Relaxed structures: amorphous Hf80Si11Al9 oxide

A learned potential made each cell by melting and quenching, and DFT then relaxed it at 0 K.

A cell of the glass, with its volume free (Al2Hf27O65Si4), relaxed in r2SCAN+rVV10:
98
Lattice="10.4612 0 0 0 10.4612 0 0 0 10.4612" pbc="T T T"
O 1.091 5.582 0.588
Hf 5.476 0.873 0.825
O 4.675 9.55 0.825
Hf 1.174 0.233 0.864
O 7.564 1.233 0.934
O 7.299 8.795 0.881
O 9.282 3.407 0.988
O 8.821 6.405 1.078
O 9.719 9.961 1.065
Hf 0.992 3.609 1.255
Hf 5.653 7.634 1.434
Hf 1.97 7.21 1.559
O 3.848 6.488 1.67
O 6.375 5.779 1.789
Hf 4.687 4.496 1.978
Hf 8.908 8.442 2.114
O 1.887 9.237 2.105
O 6.744 3.306 2.164
Hf 8.286 4.797 2.204
O 0.733 1.647 2.255
O 4.389 2.25 2.331
O 2.577 4.137 2.321
Si 7.401 1.824 2.479
O 0.111 7.44 2.503
O 6.358 0.58 2.865
O 0.005 4.481 2.89
O 4.964 8.344 3.175
O 7.444 7.931 3.446
O 8.477 2.046 3.649
O 2.139 6.698 3.628
O 9.646 9.681 3.602
O 4.584 5.255 3.87
Si 4.313 2.117 3.986
Hf 10.417 1.187 4.166
Hf 1.554 4.437 4.168
O 8.114 4.993 4.164
Hf 0.782 8.469 4.164
Hf 6.266 9.506 4.329
O 4.043 0.639 4.54
O 5.682 2.806 4.631
Hf 4.022 7.143 4.554
O 3.265 3.188 4.711
O 1.407 10.376 4.791
O 0.632 2.877 4.987
Hf 7.909 6.713 5.043
O 9.806 7.516 5.322
O 6.686 0.632 5.471
O 2.418 8.201 5.484
O 5.901 6.481 5.616
O 4.826 8.937 5.631
Hf 7.515 2.451 5.764
Hf 4.72 4.369 5.783
O 9.358 0.97 5.89
O 1.082 5.388 5.911
O 7.502 8.772 5.917
Hf 3.089 10.084 6.041
O 3.504 5.968 6.172
O 6.507 4.031 6.653
O 9.054 3.177 6.928
O 8.004 6.511 7.133
Hf 1.956 6.924 7.148
Hf 0.031 4.384 7.305
Al 6.257 6.785 7.347
Hf 9.155 8.26 7.283
O 0.615 8.756 7.326
Hf 6.48 10.255 7.286
O 1.817 0.6 7.416
O 3.985 3.22 7.512
O 4.401 0.264 7.642
O 6.782 1.818 7.636
Hf 10.206 1.285 7.656
O 8.493 10.158 7.903
O 1.108 2.894 7.983
O 0.099 6.405 7.951
O 5.938 8.36 8.026
O 2.981 8.556 7.993
O 5.368 5.546 8.248
Hf 5.797 3.333 8.545
Hf 2.878 1.866 8.686
O 2.743 5.924 8.731
Al 1.483 9.356 8.784
Hf 4.473 9.231 9.239
O 9.051 1.863 9.309
O 9.685 4.527 9.259
O 8.984 8.167 9.35
O 0.189 0.032 9.35
Si 4.2 5.839 9.387
O 6.315 10.408 9.503
O 4.688 2.002 9.823
O 7.23 3.816 9.84
O 2.699 10.351 9.803
Si 8.747 3.331 9.902
Hf 10.121 6.553 9.949
O 4.686 7.298 9.995
Hf 8.41 10.175 9.983
O 1.187 8.028 10.145
O 1.813 2.218 10.44
O 4.451 4.568 10.361

A cell of the glass, with its volume free (Al4Hf27O66Si3), relaxed in r2SCAN+rVV10:
100
Lattice="10.6024 0 0 0 10.6024 0 0 0 10.6024" pbc="T T T"
Hf 0.766 5.108 0.013
Hf 0.462 1.835 0.077
O 9.896 3.466 0.075
O 9.383 0.75 0.238
Hf 7.342 0.845 0.48
O 4.365 4.187 0.527
O 0.412 9.145 0.489
O 7.941 9.334 0.613
O 6.983 7.083 0.941
O 6.23 2.481 1.001
O 1.762 3.459 1.025
O 3.614 1.643 1.34
O 1.655 6.571 1.264
Si 3.322 3.27 1.355
Hf 5.62 5.663 1.388
Hf 8.585 4.267 1.45
O 2.736 9.347 1.537
O 10.136 5.435 1.724
O 5.586 8.937 1.811
O 0.81 0.961 1.874
Al 7.274 8.431 2.062
Al 1.044 9.735 2.159
O 6.977 0.727 2.627
O 8.973 2.77 2.694
O 7.135 5.088 2.685
Al 4.115 9.101 2.694
Hf 5.202 1.667 2.753
O 4.692 6.563 2.828
O 0.037 8.32 2.756
O 3.769 3.495 2.933
Hf 0.6 6.473 3.22
O 4.208 0.123 3.419
O 8.069 7.973 3.552
O 9.285 0.277 3.744
Hf 0.376 1.534 3.827
O 0.632 3.671 4.004
O 1.175 10.167 3.958
Hf 7.965 1.845 4.159
O 2.369 5.747 4.151
O 9.503 5.757 4.211
O 3.464 8.529 4.231
O 5.957 2.471 4.359
O 2.298 1.706 4.532
Hf 7.463 6.13 4.504
Hf 2.561 3.728 4.588
Hf 9.837 9.117 4.578
Hf 4.195 6.749 4.771
O 5.598 5.246 5.124
O 0.513 7.654 5.115
O 7.872 3.982 5.191
Hf 3.031 10.426 5.208
O 6.038 7.628 5.274
O 9.668 2.132 5.381
Hf 9.913 4.265 5.54
O 3.886 3.526 6.04
O 4.927 10.435 5.986
Hf 6.042 3.606 6.125
O 8.383 9.268 6.055
O 7.294 1.312 6.166
O 10.542 10.369 6.261
O 2.224 9.122 6.526
O 1.303 3.224 6.633
O 0.347 5.594 6.626
O 8.022 6.373 6.588
O 3.246 6.502 6.669
Si 5.957 0.608 6.898
Hf 1.363 7.21 6.88
Hf 6.961 8.126 6.979
O 2.654 0.893 7.12
Hf 8.858 0.355 7.237
O 5.308 2.022 7.432
O 9.478 3.872 7.665
Hf 3.172 2.713 7.77
O 6.792 10.146 7.833
Si 0.266 3.082 7.899
O 6.811 4.248 7.912
Hf 1.174 10.258 7.866
O 5.284 7.753 8.106
O 10.451 1.531 8.247
O 4.359 4.33 8.459
Hf 8.278 5.563 8.567
Hf 4.02 6.24 8.572
O 1.097 8.339 8.609
O 9.542 9.787 8.682
O 7.566 7.465 8.932
O 1.356 3.387 9.11
O 7.341 1.824 9.333
O 2.178 6.197 9.361
O 4.07 1.979 9.483
Hf 5.918 3.197 9.535
O 9.956 5.935 9.547
O 1.776 0.501 9.747
O 3.654 8.938 9.74
Hf 5.993 8.322 10.094
Hf 3.709 0.258 10.421
O 7.227 4.682 10.421
O 4.766 6.709 10.425
Al 9.501 9.607 10.401
O 5.704 10.44 10.352
Hf 1.993 8.033 10.459

A cell of the glass, with its volume free (Al4Hf27O68Si4), relaxed in r2SCAN+rVV10:
103
Lattice="10.8317 0 0 0 10.8317 0 0 0 10.8317" pbc="T T T"
O 0.602 1.628 0.006
O 3.411 5.816 0.005
O 3.648 1.332 0.067
O 10.781 6.732 0.402
Si 2.215 9.257 0.478
O 5.435 7.148 0.568
O 6.549 9.547 0.594
Hf 1.568 5.572 0.751
O 4.984 3.849 1.057
O 8.422 7.268 1.132
O 5.986 1.283 1.183
Al 4.764 5.595 1.214
Al 8.079 4.983 1.312
O 2.225 7.847 1.263
O 7.616 3.273 1.477
O 10.548 9.25 1.458
O 2.259 10.482 1.544
Hf 4.512 10.691 1.529
Hf 2.018 1.813 1.626
Hf 7.62 0.133 1.724
Si 6.074 2.861 1.677
O 9.569 0.594 1.768
Hf 6.717 7.924 1.933
O 2.05 3.829 1.974
O 6.55 5.686 2.097
O 9.402 5.317 2.44
Hf 10.168 7.335 2.381
O 3.717 1.295 2.739
O 1.122 6.148 2.736
O 3.979 6.229 2.736
O 8.376 9.163 2.823
O 5.858 9.83 2.819
O 0.75 1.232 3.153
O 5.883 2.67 3.301
Hf 2.471 7.777 3.337
Hf 10.412 10.346 3.263
O 0.671 8.659 3.609
O 7.537 0.651 3.7
Hf 2.268 4.738 3.901
Hf 5.727 5.602 4.035
O 6.394 7.598 3.969
O 3.523 9.324 3.962
O 9.476 2.782 4.168
O 4.206 4.254 4.237
O 7.413 4.522 4.448
Hf 9.433 4.898 4.448
Hf 4.184 2.276 4.504
Al 0.423 2.446 4.533
O 2.247 2.743 4.489
O 9.703 6.921 4.502
Hf 7.552 2.435 4.581
Hf 7.278 9.484 4.63
O 0.498 4.29 4.748
O 2.57 6.535 4.944
O 9.289 10.171 5.001
Hf 3.903 9.829 5.801
O 5.882 10.406 5.837
O 0.291 1.361 5.945
O 3.516 1.01 5.958
O 5.748 2.656 5.955
O 5.409 5.741 5.975
O 7.719 8.075 6.24
O 8.183 1.667 6.307
O 9.232 5.087 6.521
Hf 9.704 7.147 6.608
O 4.291 8.036 6.625
O 1.999 9.828 6.593
Hf 9.607 0.198 6.828
O 3.236 4.508 6.883
Hf 2.867 6.449 6.981
O 0.883 7.103 7.01
Hf 6.156 7.227 7.168
O 10.057 9.039 7.223
Hf 1.889 1.138 7.273
Hf 6.504 1.418 7.521
Hf 5.179 4.258 7.518
O 7.881 10.709 7.886
O 6.851 5.548 7.979
Hf 1.057 8.971 8.097
O 0.231 0.183 8.326
O 7.038 3.139 8.298
O 4.555 2.417 8.418
O 4.517 6.081 8.367
O 1.592 2.598 8.519
Hf 8.586 4.559 8.485
O 3.138 0.172 8.567
O 9.374 6.577 8.56
O 2.54 7.705 8.771
O 6 8.272 8.913
O 9.834 3 8.962
O 5.678 0.361 9.205
Si 4.189 1.114 9.365
Hf 7.317 9.734 9.535
Si 0.46 2.853 9.644
Hf 4.262 7.471 9.804
O 9.106 8.84 9.944
O 1.122 9.467 10.148
Al 9.26 6.988 10.305
O 0.836 4.222 10.402
O 8.434 5.27 10.434
O 8.309 0.393 10.539
O 3.805 9.34 10.822
Hf 10.21 10.584 10.78

A cell of the glass, with its volume free (Al2Hf27O65Si4), relaxed in r2SCAN+rVV10:
98
Lattice="10.7039 0 0 0 10.7039 0 0 0 10.7039" pbc="T T T"
O 9.764 8.719 0.096
O 3.775 4.307 0.19
O 7.136 6.693 0.199
O 2.186 1.974 0.315
O 9.794 2.522 0.37
O 0.612 4.534 0.639
O 7.826 3.954 1.03
O 2.95 6.413 1.03
O 3.886 9.827 1.305
O 0.057 0.236 1.428
Hf 1.985 0.268 1.387
O 4.832 1.437 1.367
O 1.306 8.7 1.54
O 5.586 5.232 1.568
Hf 9.744 4.121 1.774
O 7.754 8.788 1.758
O 7.26 1.326 1.895
Hf 5.898 10.266 1.883
Hf 6.068 3.042 1.955
Al 3.765 5.062 1.967
Hf 3.231 8.031 2.166
Hf 9.944 9.311 2.2
Hf 6.763 6.807 2.299
O 5.308 8.162 2.316
O 8.692 5.872 2.555
O 4.17 3.524 2.859
O 9.643 2.803 3.222
O 2.398 0.768 3.341
O 3.359 6.195 3.37
O 8.82 10.481 3.442
Hf 8.185 1.638 3.684
O 0.057 5.411 3.776
O 6.062 10.538 3.845
O 6.777 3.142 3.851
O 9.487 7.919 3.85
O 1.646 3.44 3.963
O 6.33 5.975 4.011
Si 9.402 6.321 3.964
O 2.988 8.716 3.997
O 0.398 9.781 3.992
Hf 3.258 2.364 4.298
Si 0.747 4.384 4.891
Hf 1.999 10.112 5.115
Hf 3.107 6.967 5.198
O 3.904 0.392 5.333
Hf 9.487 9.836 5.267
Hf 6.138 4.59 5.379
O 8.708 5.871 5.368
Hf 5.636 9.813 5.623
O 8.382 0.977 5.728
O 4.679 3.153 5.691
O 4.814 7.979 5.705
O 1.743 5.354 5.794
O 7.524 9.028 5.805
O 10.377 3.802 5.935
O 1.728 8.266 6.031
O 4.412 5.577 6.06
O 2.464 2.502 6.302
O 0.238 0.102 6.357
O 7.439 3.246 6.542
O 9.929 8.319 6.509
O 6.002 0.881 6.749
Hf 8.178 7.397 6.835
Si 7.448 1.624 6.923
O 6.726 5.949 6.892
Hf 3.18 4.283 7.113
Hf 3.967 1.282 7.236
Hf 9.036 4.464 7.248
O 2.451 10.596 7.317
O 2.867 6.701 7.645
Hf 0.768 7.434 7.62
Hf 5.032 7.146 7.651
O 9.746 6.255 7.828
O 4.873 9.235 7.8
Si 0.914 0.051 7.874
O 4.013 2.939 8.372
O 7.896 1.427 8.455
O 7.21 7.94 8.496
O 0.449 9.301 8.531
O 9.809 3.418 8.701
O 4.727 5.316 8.684
O 0.727 1.3 8.82
O 1.872 4.42 8.754
O 7.618 4.529 9.026
O 4.349 0.722 9.194
O 1.233 7.188 9.631
O 4.364 7.485 9.721
Hf 4.257 9.516 9.746
Hf 2.862 5.949 9.783
Hf 8.186 2.796 9.927
Hf 0.717 3.058 9.914
Hf 6.074 5.079 10.167
O 2.258 9.859 10.196
Al 0.829 8.768 10.343
Hf 4.082 2.329 10.352
O 6.052 3.013 10.427
Hf 7.779 8.48 10.379
O 6.194 9.738 10.552

A cell of the glass, with its volume free (Al4Hf27O66Si3), relaxed in r2SCAN+rVV10:
100
Lattice="10.6021 0 0 0 10.6021 0 0 0 10.6021" pbc="T T T"
O 8.087 1.558 0.064
Hf 6.902 4.586 0.101
O 4.452 0.599 0.174
Si 7.337 8.147 0.165
O 0.928 7.54 0.408
O 3.593 3.301 0.505
O 1.463 4.936 0.504
Hf 10.217 5.886 0.508
O 3.042 9.019 0.574
Al 5.056 2.261 0.866
O 8.787 4.42 0.918
Hf 8.695 10.377 0.971
O 3.64 6.613 1.172
O 1.841 1.032 1.283
Hf 1.507 3.019 1.255
O 6.478 3.224 1.497
O 9.955 1.241 1.709
O 6.718 5.933 1.741
Al 2.246 7.693 1.676
O 7.428 8.703 1.674
Hf 8.505 2.648 1.94
Hf 3.358 10.48 2.036
O 9.456 6.658 2.248
Hf 5.354 7.418 2.187
O 10.022 9.396 2.206
O 7.551 0.765 2.435
O 4.719 1.48 2.563
O -0.001 3.463 2.572
O 1.907 9.091 2.793
O 4.977 9.374 2.779
O 2.738 3.836 2.906
O 1.466 6.558 2.889
Hf 0.515 0.326 3.104
Hf 8.005 5.925 3.452
O 4.128 6.423 3.507
Hf 10.53 7.889 3.492
Al 2.652 5.469 3.594
O 2.409 0.873 3.726
O 8.188 3.768 3.721
Hf 6.169 0.25 3.767
O 6.347 7.102 4.011
Hf 3.548 2.481 4.324
O 10.015 1.47 4.489
O 5.34 3.727 4.45
O 8.723 7.739 4.45
Hf 10.285 3.486 4.563
O 9.895 5.549 4.632
O 0.072 9.662 4.662
O 1.56 3.137 5.033
O 4.72 0.846 5.095
O 7.398 1.38 5.059
Hf 5.091 5.74 5.189
O 3.027 5.285 5.377
O 6.313 9.469 5.376
O 7.294 5.54 5.462
O 0.781 7.379 5.496
Hf 7.027 3.403 5.651
Si 10.299 6.302 6.041
Hf 7.351 7.765 5.955
O 3.04 9.39 6.174
Hf 9.034 0.944 6.28
O 9.073 3.205 6.294
Hf 1.116 9.273 6.287
O 3.654 2.704 6.386
O 5.169 7.284 6.546
Hf 4.772 10.096 6.538
Hf 2.171 3.996 6.795
O 0.37 5.042 6.818
O 5.635 4.485 6.887
O 8.569 9.612 6.898
O 0.344 0.35 7.041
O 9.152 6.976 6.955
O 6.745 2.178 7.411
O 0.975 2.718 7.79
Hf 4.891 3.053 8
O 0.567 8.357 8.041
O 4.483 0.954 8.091
O 7.086 7.76 8.063
O 9.143 1.615 8.292
Hf 9.932 3.827 8.335
O 3.249 4.217 8.506
Hf 9.075 8.511 8.522
Hf 5.199 7.236 8.615
O 4.507 9.226 8.652
Hf 0.451 1.032 9.023
O 3.114 6.93 9.049
Al 7.553 2.163 9.076
O 8.018 3.918 9.076
O 2.314 10.54 9.145
O 10.272 5.527 9.199
Si 3.963 0.033 9.336
O 5.341 5.433 9.647
Hf 1.913 8.456 9.562
O 5.861 2.722 9.812
O 10.187 9.965 9.832
O 7.733 9.481 9.883
O 0.279 2.729 10.145
Hf 3.314 5.192 10.332
O 8.532 7.13 10.263
O 5.785 7.765 10.589

A cell of the glass, with its volume free (Al2Hf27O65Si4), relaxed in r2SCAN+rVV10:
98
Lattice="10.4865 0 0 0 10.4865 0 0 0 10.4865" pbc="T T T"
Hf 6.502 9.721 0.092
Hf 10.032 8.611 0.183
O 10.466 0.332 0.315
O 5.004 3.164 0.27
O 2.237 5.04 0.326
O 7.163 1.228 0.655
Hf 8.447 4.966 0.745
O 6.08 7.814 0.707
Hf 4.85 5.036 0.846
O 1.631 8.53 0.949
O 10.33 4.369 0.998
O 8.793 6.994 1.019
O 3.788 6.951 1.35
O 2.86 1.186 1.477
O 6.613 5.589 1.622
O 4.616 9.679 1.655
Si 4.846 8.086 1.753
Hf 0.944 0.661 2.047
Si 7.115 1.943 2.123
O 8.059 3.288 2.148
Al 7.294 7.308 2.064
O 7.612 9.149 2.057
O 10.251 9.344 2.183
O 3.626 4.261 2.345
Hf 1.488 4.497 2.316
O 0.975 6.357 2.4
O 0.599 2.552 2.575
O 5.599 2.065 2.702
Hf 4.075 0.803 3.055
O 5.584 7.734 3.144
Hf 1.285 8.1 3.115
O 7.948 1.046 3.192
O 2.153 10.165 3.537
Hf 8.769 9.629 3.63
Hf 9.437 2.69 3.814
O 7.776 6.794 3.8
O 10.255 0.604 3.959
O 9.865 4.659 4.09
O 2.97 7.682 4.06
O 2.993 1.986 4.186
O 5.538 5.137 4.206
O 2.059 4.596 4.326
O 10.046 8.065 4.272
Hf 3.961 3.914 4.381
O 5.215 10.375 4.514
Si 6.586 6.163 4.808
Hf 4.558 8.48 4.791
Hf 9.443 6.327 5.192
O 8.119 2.3 5.348
Hf 1.361 0.629 5.371
O 0.311 2.559 5.459
O 7.922 9.82 5.534
O 5.134 2.604 5.58
O 5.955 7.378 5.706
Hf 6.6 0.998 5.766
O 7.624 5.55 5.893
O 0.887 6.378 5.983
Hf 1.145 4.335 6.182
O 1.376 9.291 6.203
O 3.053 3.571 6.362
O 4.248 8.806 6.702
O 2.778 1.079 6.758
Si 4.016 2.207 6.793
O 9.619 4.609 6.817
O 4.457 5.616 6.818
O 10.144 0.639 7.032
O 9.378 7.705 6.974
Hf 9.182 2.508 7.093
O 5.102 0.927 7.197
O 7.225 3.301 7.548
Hf 0.981 7.81 7.451
Hf 8.79 9.583 7.548
O 7.513 0.759 7.616
Hf 5.09 7.196 7.802
O 0.608 2.933 7.958
Al 3.629 4.687 8.006
Hf 7.874 5.176 7.966
O 1.913 5.187 8.115
Hf 3.965 10.056 8.235
O 6.914 6.817 8.325
O 4.123 2.955 8.352
O 2.82 8.026 8.553
O 0.087 9.393 8.7
Hf 0.539 1.062 9.031
O 5.337 8.881 9.091
O 8.98 2.098 9.156
O 2.483 0.405 9.267
Hf 6.845 2.287 9.271
O 9.313 5.14 9.346
O 4.298 5.794 9.407
Hf 0.682 4.343 9.576
O 0.508 7.067 9.575
O 8.206 9.3 9.593
O 5.162 0.767 9.712
O 7.082 4.232 9.859
Hf 3.493 1.977 10.244
O 1.532 2.567 10.192
Hf 2.397 7.035 10.28
